Relaxed surfaces of MgCa4PtSi2 (I4/mcm)

Miller indices refer to the conventional cell with roughly a = 11.6 Å, c = 5.7 Å. A slab's termination, or an adsorbate's site, needn't be the most stable one. Unless it was free, the lattice is the bulk crystal's, which may come from another functional.

A (211) slab (24 Ca, 6 Mg, 6 Pt and 12 Si atoms), relaxed in r2SCAN:
48
Lattice="8.601 0 0 -2.8023 11.4191 0 0 0 26.0651" pbc="T T F"
Ca 5.953 4.246 7.676
Ca 0.277 9.563 7.773
Ca 4.937 7.724 8.057
Pt -0.917 6.746 8.285
Mg 5.267 0.708 8.42
Ca 1.17 3.944 8.471
Si 2.599 1.175 8.578
Ca 5.718 11.256 9.044
Si 2.98 9.677 9.112
Si 3.77 5.402 9.422
Si 7.054 2.465 9.702
Pt -1.534 8.728 10.087
Mg 4.272 2.769 10.172
Ca 1.353 7.153 10.184
Ca 6.682 5.569 10.625
Ca 0.431 10.785 10.967
Ca 4.357 8.183 11.411
Ca 1.018 2.129 11.48
Ca 6.32 0.21 11.743
Mg 3.364 4.73 12.089
Pt -2.354 10.488 12.077
Si 0.58 5.177 12.47
Si 3.819 2.073 12.824
Ca -0.78 8.001 12.959
Ca 6.578 3.418 13.107
Si 1.979 9.346 13.241
Si 5.219 6.242 13.596
Pt 8.152 0.932 13.988
Mg 2.434 6.689 13.976
Ca -0.522 11.209 14.322
Ca 4.781 9.291 14.585
Ca 1.442 3.236 14.654
Ca 5.367 0.634 15.098
Ca -0.883 5.851 15.44
Ca 4.446 4.266 15.881
Mg 1.527 8.65 15.893
Pt 7.332 2.691 15.978
Si -1.255 8.954 16.363
Si 2.029 6.017 16.643
Ca 0.08 0.163 17.021
Si 2.819 1.742 16.954
Si 3.199 10.244 17.487
Ca 4.628 7.475 17.594
Mg 0.531 10.712 17.645
Pt 6.716 4.673 17.78
Ca 0.862 3.695 18.009
Ca 5.522 1.856 18.292
Ca -0.154 7.173 18.389

A (321) slab (32 Ca, 8 Mg, 8 Pt and 16 Si atoms), relaxed in r2SCAN:
64
Lattice="8.601 0 0 3.9305 15.6518 0 0 0 24.742" pbc="T T F"
Ca 1.371 2.346 6.904
Ca 6.35 4.431 7.571
Si 3.414 4.396 7.743
Ca 6.997 12.732 7.672
Mg 9.296 15.227 7.651
Pt 7.116 7.458 7.779
Ca 8.888 9.683 7.754
Si 6.629 15.649 7.855
Ca 3.596 10.838 8.283
Ca 9.678 6.051 8.36
Si 7.094 1.626 8.53
Si 9.876 12.739 8.482
Ca 3.915 14.56 8.55
Mg 4.274 2.037 8.848
Ca 4.447 7.13 8.806
Pt 6.264 9.956 8.82
Si 10.616 8.886 10.044
Pt 5.329 12.327 10.146
Ca 1.027 1.803 10.391
Mg 3.309 4.312 10.46
Ca 7.688 7.599 10.503
Ca 7.103 14.657 10.598
Ca 8.102 11.172 10.816
Si 9.186 4.86 11.005
Ca 10.271 15.648 11.025
Ca 6.579 3.49 11.293
Ca 4.799 9.475 11.341
Ca 11.176 12.223 11.297
Si 5.123 6.242 11.607
Pt 4.376 14.539 11.639
Si 3.828 1.963 11.773
Mg 2.445 6.647 11.795
Mg 10.087 9.005 12.947
Si 8.704 13.689 12.969
Pt 8.155 1.113 13.103
Si 7.409 9.41 13.135
Ca 1.356 3.429 13.445
Ca 7.733 6.177 13.401
Ca 5.953 12.162 13.449
Ca 2.261 0.004 13.716
Si 3.346 10.792 13.736
Ca 4.429 4.479 13.926
Ca 5.429 0.995 14.144
Ca 4.843 8.053 14.239
Mg 9.223 11.34 14.282
Ca 11.505 13.849 14.351
Pt 7.202 3.325 14.596
Si 1.916 6.766 14.698
Pt 6.268 5.696 15.922
Ca 8.084 8.522 15.936
Mg 8.257 13.615 15.894
Ca 8.617 1.092 16.192
Si 5.437 14.025 16.212
Si 2.655 2.913 16.26
Ca 2.853 9.601 16.382
Ca 8.935 4.814 16.459
Si 5.903 0.003 16.887
Ca 3.644 5.969 16.988
Pt 5.416 8.194 16.963
Si 9.117 11.256 16.999
Mg 3.235 0.425 17.091
Ca 5.535 2.92 17.07
Ca 6.182 11.221 17.171
Ca 11.161 13.306 17.838

A (411) slab (40 Ca, 10 Mg, 10 Pt and 20 Si atoms), relaxed in r2SCAN:
80
Lattice="11.7579 0 0 1.5086 12.7179 0 0 0 26.4371" pbc="T T F"
Ca 1.481 3.887 7.564
Ca 3.426 8.939 7.569
Mg 8.737 0.725 7.736
Pt 8.452 7.385 7.821
Si 12.49 10.164 7.886
Ca 5.813 6.079 7.988
Ca 6.269 11.89 8.037
Ca 2.504 12.587 8.009
Si 10.774 2.148 8.196
Ca 9.189 4.625 8.321
Si 3.355 1.831 8.415
Ca 9.491 9.983 8.43
Ca 11.567 7.267 8.712
Pt 6.391 8.959 8.739
Mg 5.967 2.278 8.937
Si 2.817 6.317 8.851
Si 7.099 0.005 9.771
Pt 4.431 10.527 9.965
Mg 3.904 4.008 10.079
Ca 11.649 11.982 10.148
Si 6.622 4.517 10.417
Ca 0.771 2.34 10.591
Ca 8.477 7.183 10.567
Ca 1.777 9.168 10.553
Ca 9.001 2.471 10.798
Ca 4.827 7.598 10.812
Si 10.857 5.086 10.888
Ca 3.679 0.468 11.039
Ca 7.267 10.28 11.271
Mg 1.809 5.603 11.36
Si 10.439 9.427 11.389
Pt 2.551 11.99 11.352
Pt 10.747 0.791 12.635
Ca 5.964 2.34 12.557
Mg 11.518 7.147 12.615
Si 2.809 3.325 12.664
Ca 9.506 12.099 12.907
Ca 8.4 5.132 13.022
Si 2.467 7.743 13.15
Ca 4.326 10.229 13.054
Si 6.7 7.988 13.288
Ca 4.841 5.502 13.383
Ca 12.525 10.6 13.415
Ca 11.419 3.632 13.53
Pt 8.669 2.222 13.802
Mg 9.407 8.584 13.822
Si 6.358 12.406 13.773
Ca 1.694 0.673 13.881
Si 10.486 6.304 15.048
Pt 6.616 3.741 15.085
Mg 7.358 10.128 15.077
Ca 1.9 5.451 15.166
Ca 3.979 2.545 15.398
Si 10.068 10.645 15.549
Ca 10.415 0.542 15.64
Ca 4.339 8.133 15.625
Ca 6.888 0.673 15.846
Ca 7.39 6.563 15.884
Ca 12.448 8.548 15.87
Si 2.545 11.214 16.021
Ca 9.276 3.749 16.289
Mg 5.263 11.723 16.358
Pt 4.736 5.205 16.472
Si 0.559 3.008 16.666
Mg 1.691 0.735 17.501
Si 6.349 9.414 17.587
Pt 2.776 6.772 17.698
Ca 9.358 8.464 17.725
Si 4.303 1.182 18.022
Ca 11.434 5.748 18.007
Ca 11.736 11.106 18.116
Si 8.642 0.865 18.241
Ca 6.663 3.144 18.428
Ca 2.898 3.841 18.4
Ca 3.354 9.652 18.449
Si 8.435 5.567 18.551
Pt 12.473 8.346 18.616
Mg 10.68 2.288 18.701
Ca 5.741 6.792 18.868
Ca 7.686 11.844 18.873

A (110) slab (32 Ca, 8 Mg, 8 Pt and 16 Si atoms), relaxed in r2SCAN with the first 30 atoms held:
64
Lattice="8.601 0 0 -3.7363 10.7044 0 0 0 31.261" pbc="T T F"
Ca 1.019 0.356 12.395
Ca 6.648 2.32 12.395
Ca -0.849 5.708 12.395
Ca 4.779 7.673 12.395
Mg 4.3 0 14.013
Mg 3.366 2.676 14.013
Si 0.598 3.211 14.013
Si 5.201 4.818 14.013
Mg 2.432 5.352 14.013
Mg 1.498 8.028 14.013
Si -1.271 8.563 14.013
Si 3.333 10.17 14.013
Ca 1.019 0.356 15.631
Ca 6.648 2.32 15.631
Ca -0.849 5.708 15.631
Ca 4.779 7.673 15.631
Si 3.833 1.338 16.451
Si 1.965 6.69 16.451
Ca 1.372 3.481 16.993
Ca 4.427 4.547 16.993
Ca -0.496 8.833 16.993
Ca 2.559 9.899 16.993
Pt -0.467 1.338 18.073
Pt -1.401 4.014 18.073
Pt -2.335 6.69 18.073
Pt -3.269 9.366 18.073
Ca 2.306 0.805 19.153
Ca 5.361 1.871 19.153
Ca 0.438 6.157 19.153
Ca 3.493 7.223 19.153
Ca 0.124 3.162 7.571
Ca 3.806 10.218 7.571
Si 2.775 3.967 8.434
Si 1.156 9.414 8.434
Ca 2.36 0.63 8.88
Ca 5.307 2.046 8.88
Ca 0.326 6.457 8.896
Ca 3.604 6.923 8.896
Pt -0.467 1.338 9.752
Pt -1.401 4.08 9.91
Pt 5.332 9.3 9.91
Pt -2.335 6.69 10.053
Ca 1.296 3.478 10.985
Ca 2.634 9.903 10.985
Ca 4.42 4.521 11.088
Ca -0.489 8.859 11.088
Si 3.833 1.338 11.586
Si 1.965 6.69 11.582
Si 3.031 3.984 19.673
Si 0.899 9.397 19.673
Ca 0.159 3.029 20.495
Ca 3.771 10.352 20.495
Ca 5.724 4.976 21.022
Ca -1.794 8.405 21.022
Mg 2.46 5.41 21.901
Mg 1.471 7.971 21.901
Mg 4.243 0.029 22.002
Mg 3.424 2.647 22.002
Si -0.16 5.8 22.08
Si 4.09 7.581 22.08
Si 1.538 0.757 22.235
Si 6.129 1.919 22.235
Ca -0.275 3.273 23.646
Ca 4.206 10.107 23.646
